Relaxed point defects in Al4GeO8 (C2/m)

Each is one defect in a periodic cell, named by the atoms that it adds and removes. Nearby atoms may have rearranged, and its site needn't be the most stable one. Unless it was free, the lattice is the bulk crystal's, which may come from another functional.

One interstitial Na atom (Al32Ge8NaO64, charge -1), loosely relaxed in r2SCAN:
105
Lattice="5.1891 -5.822 -7.5284 -5.1891 -5.822 7.5284 -6.5399 -5.822 -7.5229" pbc="T T T"
Al -0.187 -10.185 -12.304
O -2.03 -10.205 -11.617
O -0.011 -8.724 -11.027
Al -1.798 -11.654 -10.253
Al -1.845 -8.75 -10.315
O -3.645 -11.651 -9.853
O -3.676 -8.744 -9.889
Al -4.593 -10.2 -9.676
Al 1.192 -8.771 -9.723
Al -4.582 -13.101 -9.637
O -1.526 -7.28 -9.346
O -1.436 -10.212 -9.242
O -5.411 -16.014 -8.118
O -5.41 -13.101 -8.091
O -5.413 -10.187 -8.118
O 0.476 -8.872 -8.145
O -5.41 -7.278 -8.113
Ge -0.665 -10.219 -7.53
Ge -6.521 -8.738 -7.527
Ge -1.116 -7.279 -7.472
Na 1.825 -7.277 -7.367
O -1.756 -11.731 -6.93
O -2.063 -9.208 -6.945
O -5.746 -14.567 -5.887
O -5.747 -11.637 -5.887
O -5.734 -8.727 -5.858
O -5.734 -5.831 -5.858
O 0.159 -10.193 -5.845
O 0.295 -7.279 -5.749
Al -2.602 -11.646 -5.395
Al -2.615 -8.787 -5.369
Al -2.614 -5.774 -5.37
Al 3.278 -4.362 -5.382
Al 3.358 -7.278 -5.261
O -3.55 -13.103 -5.185
O 2.385 -8.721 -5.177
O -3.511 -7.28 -5.207
O 2.384 -5.836 -5.178
O -3.573 -10.232 -5.08
O -3.573 -4.329 -5.079
Al -5.393 -13.102 -4.807
Al -5.377 -10.196 -4.776
Al 0.509 -8.729 -4.762
Al -5.318 -7.279 -4.766
Al 0.508 -5.83 -4.761
O -7.243 -13.101 -4.16
O -1.364 -11.658 -4.068
O -7.219 -10.176 -4.09
O -1.357 -8.738 -4.072
O -1.358 -5.822 -4.072
O -7.163 -7.28 -4.019
O -5.2 -11.657 -3.5
O -5.143 -8.727 -3.462
O -5.143 -5.831 -3.461
O 0.701 -10.189 -3.442
O 0.705 -7.279 -3.364
O 0.701 -4.37 -3.441
Al -7.034 -11.631 -2.787
Al -1.167 -10.194 -2.757
Al -1.148 -7.28 -2.76
Al -1.168 -4.365 -2.759
Al -6.988 -8.727 -2.725
O -8.865 -11.636 -2.361
O -2.984 -10.193 -2.367
O -2.984 -4.366 -2.366
O -3.042 -13.102 -2.275
O -8.834 -8.729 -2.326
O -2.977 -7.28 -2.349
Al -9.783 -13.101 -2.159
Al -3.997 -11.61 -2.196
Al -9.782 -10.181 -2.149
Al -3.913 -8.736 -2.149
Al -3.913 -5.823 -2.148
O -0.814 -11.657 -1.654
O -6.626 -10.169 -1.715
O -0.808 -8.744 -1.665
O -6.624 -7.279 -1.66
O -0.809 -5.815 -1.666
O -0.814 -2.902 -1.655
O -4.714 -11.508 -0.618
O -4.7 -8.711 -0.58
O -4.7 -5.85 -0.58
Ge -11.709 -11.639 0.002
Ge -5.857 -10.163 -0.001
Ge -0.007 -8.735 -0.014
Ge -5.816 -7.281 0.015
Ge -0.009 -5.824 -0.015
O -1.144 -7.28 0.549
O -7.254 -11.175 0.583
O -1.124 -10.2 0.573
O -6.946 -8.651 0.598
O -1.124 -4.357 0.573
O -1.129 -1.456 0.623
O -5.03 -10.188 1.683
O -4.996 -7.279 1.683
Al -7.791 -8.738 2.134
Al -1.952 -7.279 2.111
Al -1.912 -4.373 2.146
O -2.857 -8.744 2.337
O -2.857 -5.814 2.336
Al -4.69 -8.739 2.749
Al -4.689 -5.82 2.749
O -6.553 -8.722 3.461
O -4.494 -7.28 4.085
Al -6.367 -7.279 4.771

One interstitial Na atom (Al32Ge8NaO64, atomic moments summing to 0.9 μB), loosely relaxed in r2SCAN:
105
Lattice="5.1891 -5.822 -7.5284 -5.1891 -5.822 7.5284 -6.5399 -5.822 -7.5229" pbc="T T T"
Al -0.191 -10.19 -12.311
O -2.044 -10.207 -11.607
O -0.01 -8.732 -11.025
Al -1.86 -8.745 -10.311
Al -1.814 -11.646 -10.242
O -3.66 -11.651 -9.866
O -3.684 -8.743 -9.888
Al -4.598 -13.101 -9.654
Al -4.603 -10.198 -9.677
Al 1.217 -8.774 -9.749
O -1.544 -7.279 -9.3
O -1.468 -10.192 -9.208
O 0.515 -8.872 -8.155
O -5.409 -16.016 -8.112
O -5.412 -13.101 -8.099
O -5.41 -10.186 -8.112
O -5.409 -7.279 -8.108
Ge -0.66 -10.204 -7.528
Ge -6.516 -8.739 -7.521
Ge -0.863 -7.279 -7.541
Na 1.903 -7.278 -7.386
O -1.786 -11.668 -6.935
O -1.89 -8.887 -6.933
O -1.891 -5.672 -6.933
O -5.749 -14.565 -5.879
O -5.749 -11.639 -5.879
O 0.139 -10.189 -5.848
O -5.737 -8.725 -5.848
O 0.171 -7.279 -5.803
O -5.736 -5.834 -5.849
Al -2.604 -11.649 -5.38
Al 3.262 -4.369 -5.383
Al -2.611 -8.763 -5.349
Al 3.361 -7.278 -5.253
Al -2.611 -5.797 -5.349
O -3.55 -13.102 -5.18
O -3.559 -10.212 -5.153
O 2.352 -8.705 -5.21
O -3.521 -7.28 -5.185
O 2.352 -5.852 -5.21
O -3.559 -4.347 -5.153
Al -5.398 -13.102 -4.807
Al -5.38 -10.192 -4.782
Al 0.488 -8.731 -4.761
Al -5.33 -7.279 -4.756
Al 0.488 -5.828 -4.761
O -7.248 -13.101 -4.133
O -1.371 -11.654 -4.062
O -7.234 -10.174 -4.079
O -1.36 -8.736 -4.063
O -1.36 -5.824 -4.063
O -7.168 -7.279 -4.005
O -5.199 -11.649 -3.497
O 0.696 -10.19 -3.45
O -5.153 -8.738 -3.449
O 0.703 -7.28 -3.417
O -5.153 -5.821 -3.449
O 0.696 -4.369 -3.45
Al -7.049 -11.635 -2.782
Al -1.161 -10.194 -2.749
Al -7.003 -8.735 -2.715
Al -1.157 -7.28 -2.747
Al -1.161 -4.365 -2.749
O -8.873 -11.638 -2.359
O -2.982 -10.181 -2.382
O -2.982 -4.378 -2.381
O -3.031 -13.102 -2.287
O -8.849 -8.73 -2.338
O -2.983 -7.28 -2.336
Al -9.792 -13.102 -2.155
Al -3.972 -11.607 -2.222
Al -9.792 -10.183 -2.149
Al -3.919 -8.734 -2.14
Al -3.92 -5.826 -2.14
O -0.813 -11.657 -1.65
O -6.657 -10.188 -1.68
O -0.797 -8.742 -1.667
O -0.798 -5.817 -1.667
O -0.813 -2.902 -1.65
O -6.65 -7.28 -1.643
O -4.673 -11.508 -0.628
O -4.724 -8.715 -0.576
O -4.724 -5.845 -0.576
Ge -11.705 -11.641 0.008
Ge -5.85 -10.179 0
Ge -0.005 -8.735 -0.01
Ge -5.847 -7.28 0.018
Ge -0.006 -5.824 -0.01
O -1.123 -10.201 0.579
O -6.975 -8.715 0.594
O -1.139 -7.28 0.558
O -1.124 -4.357 0.578
O -1.118 -1.457 0.635
O -5.05 -10.192 1.681
O -5.049 -7.28 1.683
Al -7.792 -8.732 2.149
Al -1.952 -7.279 2.118
Al -1.927 -4.367 2.145
O -2.87 -8.742 2.33
O -2.87 -5.815 2.33
Al -4.696 -8.737 2.751
Al -4.696 -5.821 2.751
O -6.56 -8.727 3.467
O -4.498 -7.279 4.079
Al -6.356 -7.279 4.775

One interstitial Na atom (Al80Ge20NaO160, charge +1), relaxed in r2SCAN:
261
Lattice="0 -14.5549 0 -1.3508 0 -15.0514 11.0536 -7.2774 -7.5312" pbc="T T T"
Al 7.753 -17.466 -20.458
Al 7.765 -20.376 -20.448
Al 7.765 -14.557 -20.448
Al 7.786 -11.649 -20.434
Al 7.786 -8.729 -20.434
O 6.822 -18.924 -20.257
O 6.822 -16.008 -20.257
O 6.837 -13.098 -20.246
O 6.856 -10.189 -20.237
O 6.837 -7.28 -20.246
O 8.988 -17.466 -19.152
O 9 -20.379 -19.14
O 9 -14.553 -19.14
O 9.015 -11.646 -19.125
O 9.015 -8.731 -19.125
O 5.197 -17.466 -18.514
O 5.202 -14.552 -18.507
O 5.228 -11.651 -18.488
O 5.228 -8.726 -18.488
O 5.202 -5.825 -18.507
Al 9.181 -18.927 -17.837
Al 3.345 -17.466 -17.796
Al 9.18 -16.005 -17.837
Al 3.348 -14.557 -17.792
Al 9.214 -13.1 -17.811
Al 3.373 -11.651 -17.758
Al 9.221 -10.188 -17.805
Al 3.373 -8.726 -17.758
Al 9.214 -7.277 -17.811
Al 3.348 -5.82 -17.792
O 7.365 -18.922 -17.402
O 7.365 -16.009 -17.402
O 7.388 -13.105 -17.384
O 7.395 -10.188 -17.378
O 7.389 -7.272 -17.384
Al 6.427 -17.466 -17.208
Al 6.434 -14.551 -17.2
Al 6.461 -11.645 -17.181
Al 6.461 -8.731 -17.181
Al 6.434 -5.825 -17.2
O 9.541 -17.466 -16.757
O 9.586 -20.366 -16.739
O 3.719 -16.011 -16.716
O 9.586 -14.566 -16.739
O 3.719 -13.106 -16.703
O 9.589 -11.647 -16.729
O 3.725 -10.189 -16.685
O 9.589 -8.729 -16.728
O 3.719 -7.271 -16.703
O 3.719 -4.366 -16.716
O -0.229 -13.097 -15.65
O -0.232 -10.189 -15.653
O -0.229 -7.28 -15.65
O 5.64 -17.466 -15.631
O 5.642 -14.555 -15.626
O 5.649 -11.648 -15.617
O 5.649 -8.729 -15.617
O 5.642 -5.822 -15.626
O -0.226 -4.367 -15.642
O -0.226 -1.455 -15.642
Ge 10.373 -20.39 -15.07
Ge 10.259 -17.466 -15.082
Ge 10.373 -14.542 -15.07
Ge 4.512 -16.01 -15.047
Ge 4.518 -13.102 -15.037
Ge 4.525 -10.189 -15.03
Ge 4.518 -7.275 -15.037
Ge 4.512 -4.367 -15.047
O 9.226 -18.93 -14.479
O 9.226 -16.001 -14.479
O 3.388 -14.554 -14.461
O 9.25 -13.101 -14.475
O 3.393 -11.644 -14.454
O 9.251 -10.189 -14.474
O 3.393 -8.733 -14.454
O 9.251 -7.276 -14.475
O 3.387 -5.823 -14.461
O 3.387 -2.911 -14.466
O 5.304 -16.009 -13.377
O -0.558 -14.558 -13.396
O 5.303 -13.097 -13.366
O -0.56 -11.646 -13.41
O 5.308 -10.189 -13.361
O -0.56 -8.731 -13.41
O 5.303 -7.28 -13.366
O -0.558 -5.819 -13.396
O 5.304 -4.368 -13.377
O -0.559 -2.911 -13.389
Al 8.43 -18.926 -12.9
Al 8.43 -16.006 -12.9
Al 2.584 -14.553 -12.894
Al 8.446 -13.097 -12.906
Al 2.584 -11.643 -12.892
Al 8.45 -10.188 -12.904
Al 2.584 -8.734 -12.892
Al 8.446 -7.279 -12.906
Al 2.583 -5.824 -12.894
Al 2.584 -2.911 -12.898
O 7.501 -17.466 -12.715
O 1.645 -16.01 -12.712
O 7.502 -14.548 -12.709
O 1.641 -13.097 -12.71
O 7.509 -11.642 -12.709
O 1.64 -10.189 -12.695
O 7.509 -8.734 -12.709
O 1.641 -7.281 -12.71
O 7.502 -5.829 -12.709
O 1.645 -4.367 -12.712
Al 5.667 -17.466 -12.3
Al 5.668 -14.554 -12.294
Al -0.197 -13.104 -12.331
Al 5.679 -11.645 -12.29
Al -0.209 -10.189 -12.343
Al 5.679 -8.732 -12.29
Al -0.197 -7.273 -12.331
Al 5.668 -5.823 -12.295
Al -0.185 -4.366 -12.311
Al -0.185 -1.456 -12.312
O 9.69 -18.914 -11.622
O 3.816 -17.466 -11.588
O 9.69 -16.018 -11.622
O 3.814 -14.549 -11.583
O 9.692 -13.108 -11.612
O 3.806 -11.636 -11.569
O 9.69 -10.188 -11.605
O 3.806 -8.741 -11.569
O 9.692 -7.269 -11.612
O 3.814 -5.827 -11.583
O 5.877 -16.008 -10.979
O 0.015 -14.548 -10.993
O 5.873 -13.09 -10.967
O -0.018 -11.638 -11.024
O 5.878 -10.188 -10.964
O -0.018 -8.739 -11.024
O 5.873 -7.287 -10.967
O 0.015 -5.829 -10.993
O 5.876 -4.369 -10.979
O 0.02 -2.911 -10.987
Al 9.889 -20.378 -10.29
Al 9.881 -17.466 -10.292
Al 4.021 -16.008 -10.266
Al 9.889 -14.554 -10.29
Al 4.017 -13.094 -10.257
Al 9.895 -11.644 -10.286
Al 4.026 -10.189 -10.266
Al 9.895 -8.733 -10.286
Al 4.017 -7.283 -10.257
Al 4.021 -4.369 -10.266
O 8.055 -17.466 -9.875
O 2.19 -16.01 -9.862
O 8.059 -14.559 -9.875
O 2.176 -13.094 -9.866
O 8.062 -11.646 -9.869
O 8.062 -8.731 -9.869
O 2.176 -7.283 -9.866
O 8.059 -5.819 -9.875
O 2.19 -4.367 -9.862
O 2.154 -10.188 -9.799
Al 7.114 -18.921 -9.677
Al 7.114 -16.011 -9.677
Al 1.246 -14.559 -9.686
Al 7.124 -13.101 -9.678
Al 1.198 -11.664 -9.749
Al 7.129 -10.189 -9.674
Al 1.197 -8.713 -9.748
Al 7.123 -7.276 -9.678
Al 1.246 -5.818 -9.686
Al 1.252 -2.911 -9.68
O 10.261 -18.92 -9.222
O 4.39 -17.466 -9.189
O 10.261 -16.012 -9.222
O 4.384 -14.548 -9.183
O 10.264 -13.102 -9.214
O 4.364 -11.63 -9.156
O 10.264 -10.189 -9.208
O 4.364 -8.746 -9.156
O 10.264 -7.275 -9.214
O 4.384 -5.828 -9.183
O 6.315 -18.922 -8.108
O 6.315 -16.01 -8.108
O 0.451 -14.552 -8.114
O 6.322 -13.101 -8.107
O 0.429 -11.627 -8.146
O 6.324 -10.189 -8.101
O 0.428 -8.75 -8.146
O 6.322 -7.276 -8.107
O 0.451 -5.824 -8.114
O 0.455 -2.911 -8.11
Ge 11.044 -18.923 -7.55
Ge 11.044 -16.009 -7.55
Ge 5.184 -17.466 -7.524
Ge 5.187 -14.561 -7.521
Ge 5.224 -11.653 -7.511
Ge 5.224 -8.724 -7.511
Ge 5.187 -5.815 -7.521
Ge -0.674 -4.363 -7.531
Ge -0.674 -1.46 -7.531
Na 2.002 -10.189 -7.417
O 9.92 -20.378 -6.965
O 9.917 -17.466 -6.971
O 9.92 -14.554 -6.965
O 9.925 -11.645 -6.958
O 9.925 -8.732 -6.958
O 4.057 -16.01 -6.943
O 4.073 -13.089 -6.938
O 4.099 -10.188 -6.871
O 4.073 -7.287 -6.937
O 4.057 -4.367 -6.943
O 5.974 -17.466 -5.858
O 5.976 -14.548 -5.853
O 0.135 -13.083 -5.881
O 0.143 -10.188 -5.921
O 0.135 -7.293 -5.881
O 5.976 -5.829 -5.853
O 0.124 -4.37 -5.867
O 0.124 -1.452 -5.867
O 5.996 -11.637 -5.835
O 5.996 -8.74 -5.835
Al 3.258 -16.009 -5.374
Al 3.275 -13.096 -5.368
Al 3.275 -7.28 -5.368
Al 3.259 -4.368 -5.374
O 2.326 -14.545 -5.195
O 2.348 -11.607 -5.241
Al 3.374 -10.188 -5.24
O 2.348 -8.768 -5.24
O 2.325 -5.831 -5.195
O 2.32 -2.911 -5.193
Al 6.345 -16.01 -4.78
Al 0.494 -14.55 -4.793
Al 6.363 -13.1 -4.766
Al 0.488 -11.64 -4.787
Al 0.488 -8.737 -4.787
Al 6.363 -7.277 -4.766
Al 0.493 -5.826 -4.793
Al 6.345 -4.367 -4.78
Al 0.491 -2.911 -4.788
Al 6.401 -10.188 -4.749
O 4.49 -16.006 -4.067
O 4.499 -13.085 -4.057
O 4.499 -7.292 -4.057
O 4.491 -4.371 -4.067
O 4.566 -10.188 -3.992
O 0.704 -13.087 -3.48
O 0.703 -10.188 -3.491
O 0.703 -7.29 -3.48
O 0.696 -4.371 -3.469
O 0.697 -1.452 -3.469
O 2.872 -11.639 -2.357
O 2.872 -8.738 -2.356
O 2.867 -14.553 -2.344
O 2.867 -5.824 -2.344
O 2.865 -2.911 -2.342
Al 1.931 -13.096 -2.163
Al 1.926 -10.188 -2.163
Al 1.931 -7.281 -2.163
Al 1.928 -4.368 -2.158
Al 1.928 -1.455 -2.158
Ge -0.002 -5.821 -0.012
Ge 0 -2.911 -0.007
Ge -0.002 -0.002 -0.012
